Relaxed structures: P6/mmm TaB2(0001) on P63mc GaN(0001)A

4 cells of TaB2(0001) on 4 of GaN(0001)A, with [2-1-10] along [11-20]; the film is strained by +3.3% and +3.3% in the plane and −1.8% along its normal. The learned potential PET-MAD placed the film on the substrate, for up to three pairs of terminations. DFT then relaxed up to 6 Å on each side of the interface, with the rest of the substrate held and the rest of the film rigid, and the same atoms of each slab alone.

The interface (32 B, 36 Ga, 36 N and 16 Ta atoms), relaxed in r2SCAN+rVV10:
120
Lattice="6.3647 0 0 -3.1824 5.512 0 0 0 50.4" pbc="T T F"
N 1.593 0.886 7.645
N -0.026 3.689 7.647
N 3.21 3.69 7.645
Ga -1.589 4.594 8.19
Ga 0.217 1.96 8.253
Ga 2.969 1.961 8.252
Ga 1.592 4.343 8.252
N -0.011 1.831 10.186
N 3.195 1.831 10.185
N -1.59 4.594 10.209
N 1.592 4.606 10.185
Ga 1.593 0.893 10.82
Ga 4.774 0.918 10.818
Ga -0.022 3.688 10.82
Ga 3.207 3.688 10.82
N 1.591 0.919 12.769
N 4.774 0.919 12.769
N 0 3.675 12.769
N 3.182 3.675 12.769
Ga 0 1.837 13.408
Ga 3.182 1.837 13.408
Ga -1.591 4.593 13.408
Ga 1.591 4.593 13.408
N 0 1.837 15.36
N 3.182 1.837 15.36
N -1.591 4.593 15.36
N 1.591 4.593 15.36
Ga 1.591 0.919 15.999
Ga 4.774 0.919 15.999
Ga 0 3.675 15.999
Ga 3.182 3.675 15.999
N 1.591 0.919 17.951
N 4.774 0.919 17.951
N 0 3.675 17.951
N 3.182 3.675 17.951
Ga 0 1.837 18.59
Ga 3.182 1.837 18.59
Ga -1.591 4.593 18.59
Ga 1.591 4.593 18.59
N 0 1.837 20.543
N 3.182 1.837 20.543
N -1.591 4.593 20.543
N 1.591 4.593 20.543
Ga 1.591 0.919 21.182
Ga 4.774 0.919 21.182
Ga 0 3.675 21.182
Ga 3.182 3.675 21.182
N 1.591 0.919 23.134
N 4.774 0.919 23.134
N 0 3.675 23.134
N 3.182 3.675 23.134
Ga 0 1.837 23.773
Ga 3.182 1.837 23.773
Ga -1.591 4.593 23.773
Ga 1.591 4.593 23.773
N -0.001 1.836 25.749
N 3.181 1.852 25.721
N -1.606 4.585 25.721
N 1.603 4.585 25.721
Ga 1.617 0.902 26.344
Ga 4.746 0.903 26.343
Ga -0.001 3.704 26.343
Ga 3.181 3.674 26.406
N 1.631 0.893 28.286
N 4.73 0.895 28.284
N -0.003 3.72 28.284
N 3.179 3.674 28.404
Ga -0.002 1.835 28.665
Ga 3.181 1.816 29.088
Ga -1.576 4.601 29.088
Ga 1.57 4.603 29.085
N -0.004 1.835 30.523
Ta 1.544 0.941 31.579
Ta 4.816 0.938 31.579
Ta 0 3.62 31.58
Ta 3.172 3.676 31.55
B 3.179 1.836 33.044
B -1.597 4.589 33.044
B 1.588 4.59 33.047
B 1.587 2.753 33.074
B 4.765 2.756 33.071
B -0.007 5.511 33.092
B 3.178 5.51 33.074
B -0.003 1.834 33.16
Ta 1.59 0.914 34.701
Ta 4.759 0.908 34.698
Ta -0.002 3.685 34.698
Ta 3.173 3.675 34.692
B -0.005 1.835 36.321
B 3.178 1.835 36.321
B 1.586 2.753 36.321
B 4.769 2.753 36.321
B -1.596 4.591 36.321
B 1.586 4.591 36.321
B -0.005 5.51 36.321
B 3.178 5.51 36.321
Ta 1.586 0.916 37.946
Ta 4.769 0.916 37.946
Ta -0.005 3.672 37.946
Ta 3.178 3.672 37.946
B -0.006 1.835 39.552
B 3.177 1.835 39.552
B 1.586 2.752 39.552
B 4.769 2.752 39.552
B -1.597 4.59 39.552
B 1.585 4.59 39.552
B -0.005 5.508 39.552
B 3.177 5.508 39.552
Ta 1.586 0.913 41.154
Ta 4.769 0.913 41.154
Ta -0.005 3.669 41.154
Ta 3.178 3.669 41.154
B -0.005 1.832 42.738
B 3.178 1.832 42.738
B 1.588 2.752 42.738
B 4.771 2.752 42.738
B -1.596 4.588 42.738
B 1.586 4.588 42.738
B -0.003 5.508 42.738
B 3.179 5.508 42.738

The strained slab of P6/mmm TaB2(0001) alone (32 B and 16 Ta atoms), relaxed in r2SCAN+rVV10:
48
Lattice="6.3647 0 0 -3.1824 5.512 0 0 0 25.6" pbc="T T F"
Ta 1.584 0.916 7.278
Ta 4.766 0.916 7.278
Ta -0.007 3.672 7.278
Ta 3.175 3.672 7.278
B -0.005 1.834 8.726
B 3.177 1.834 8.726
B 1.582 2.755 8.726
B 4.764 2.755 8.726
B -1.596 4.59 8.726
B 1.586 4.59 8.726
B -0.01 5.511 8.726
B 3.173 5.511 8.726
Ta 1.584 0.916 10.376
Ta 4.766 0.916 10.376
Ta -0.007 3.672 10.376
Ta 3.175 3.672 10.376
B -0.007 1.835 11.988
B 3.175 1.835 11.988
B 1.584 2.754 11.988
B 4.766 2.754 11.988
B -1.598 4.591 11.988
B 1.584 4.591 11.988
B -0.007 5.51 11.988
B 3.175 5.51 11.988
Ta 1.584 0.916 13.613
Ta 4.766 0.916 13.613
Ta -0.007 3.672 13.613
Ta 3.175 3.672 13.613
B -0.008 1.835 15.219
B 3.174 1.835 15.219
B 1.584 2.753 15.219
B 4.766 2.753 15.219
B -1.599 4.591 15.219
B 1.583 4.591 15.219
B -0.007 5.509 15.219
B 3.175 5.509 15.219
Ta 1.584 0.913 16.821
Ta 4.766 0.913 16.821
Ta -0.007 3.669 16.821
Ta 3.175 3.669 16.821
B -0.007 1.833 18.405
B 3.175 1.833 18.405
B 1.586 2.752 18.405
B 4.768 2.752 18.405
B -1.599 4.588 18.405
B 1.584 4.588 18.405
B -0.006 5.508 18.405
B 3.177 5.508 18.405

The interface (32 B, 36 Ga, 36 N and 16 Ta atoms), relaxed in r2SCAN+rVV10:
120
Lattice="6.3647 0 0 -3.1824 5.512 0 0 0 50.4" pbc="T T F"
Ga 3.207 3.675 7.128
N 3.183 3.672 9.061
N 1.587 0.918 9.208
N 4.774 0.918 9.207
N -0.002 3.671 9.208
Ga -0.001 1.836 9.601
Ga 3.182 1.805 9.652
Ga -1.565 4.608 9.654
Ga 1.565 4.607 9.651
N 0.001 1.837 11.665
N 3.183 1.847 11.661
N -1.599 4.588 11.662
N 1.6 4.588 11.66
Ga 1.589 0.92 12.233
Ga 4.778 0.92 12.233
Ga 0.001 3.671 12.233
Ga 3.183 3.675 12.258
N 1.591 0.919 14.217
N 4.774 0.919 14.217
N 0 3.675 14.217
N 3.182 3.675 14.217
Ga 0 1.837 14.856
Ga 3.182 1.837 14.856
Ga -1.591 4.593 14.856
Ga 1.591 4.593 14.856
N 0 1.837 16.808
N 3.182 1.837 16.808
N -1.591 4.593 16.808
N 1.591 4.593 16.808
Ga 1.591 0.919 17.447
Ga 4.774 0.919 17.447
Ga 0 3.675 17.447
Ga 3.182 3.675 17.447
N 1.591 0.919 19.4
N 4.774 0.919 19.4
N 0 3.675 19.4
N 3.182 3.675 19.4
Ga 0 1.837 20.039
Ga 3.182 1.837 20.039
Ga -1.591 4.593 20.039
Ga 1.591 4.593 20.039
N 0 1.837 21.991
N 3.182 1.837 21.991
N -1.591 4.593 21.991
N 1.591 4.593 21.991
Ga 1.591 0.919 22.63
Ga 4.774 0.919 22.63
Ga 0 3.675 22.63
Ga 3.182 3.675 22.63
N 1.591 0.919 24.582
N 4.774 0.919 24.582
N 0 3.675 24.582
N 3.182 3.675 24.582
Ga 0 1.837 25.222
Ga 3.182 1.837 25.222
Ga -1.591 4.593 25.222
Ga 1.591 4.593 25.222
N -0.02 1.848 27.188
N 3.199 1.847 27.187
N -1.593 4.572 27.187
N 1.589 4.593 27.166
Ga 1.59 0.918 27.674
Ga 4.772 0.879 27.851
Ga 0.033 3.694 27.851
Ga 3.146 3.694 27.85
N 1.589 0.918 29.629
N 4.771 0.881 29.805
N 0.03 3.693 29.805
N 3.149 3.692 29.801
Ga -0.002 1.837 30.142
Ga 3.18 1.839 30.144
Ga -1.595 4.592 30.144
Ta 4.773 0.889 32.081
Ta 0.023 3.687 32.081
Ta 3.155 3.688 32.086
Ta 1.587 0.919 32.167
B -0.013 1.842 33.626
B 3.189 1.843 33.627
B 1.588 2.763 33.625
B 4.77 2.756 33.588
B -1.595 4.581 33.627
B 1.591 4.591 33.599
B 0.004 5.507 33.625
B 3.173 5.508 33.625
Ta 1.588 0.919 35.28
Ta 4.77 0.907 35.267
Ta 0.007 3.68 35.267
Ta 3.171 3.679 35.272
B -0.003 1.837 36.872
B 3.18 1.837 36.872
B 1.588 2.755 36.872
B 4.771 2.755 36.872
B -1.594 4.593 36.872
B 1.588 4.593 36.872
B -0.003 5.511 36.872
B 3.18 5.511 36.872
Ta 1.588 0.918 38.497
Ta 4.771 0.918 38.497
Ta -0.003 3.674 38.497
Ta 3.18 3.674 38.497
B -0.004 1.836 40.103
B 3.179 1.836 40.103
B 1.588 2.754 40.103
B 4.771 2.754 40.103
B -1.595 4.592 40.103
B 1.587 4.592 40.103
B -0.003 5.51 40.103
B 3.179 5.51 40.103
Ta 1.588 0.915 41.704
Ta 4.771 0.915 41.704
Ta -0.003 3.671 41.704
Ta 3.18 3.671 41.704
B -0.003 1.834 43.289
B 3.18 1.834 43.289
B 1.59 2.753 43.289
B 4.772 2.753 43.289
B -1.594 4.59 43.289
B 1.588 4.59 43.289
B -0.001 5.51 43.289
B 3.181 5.51 43.289
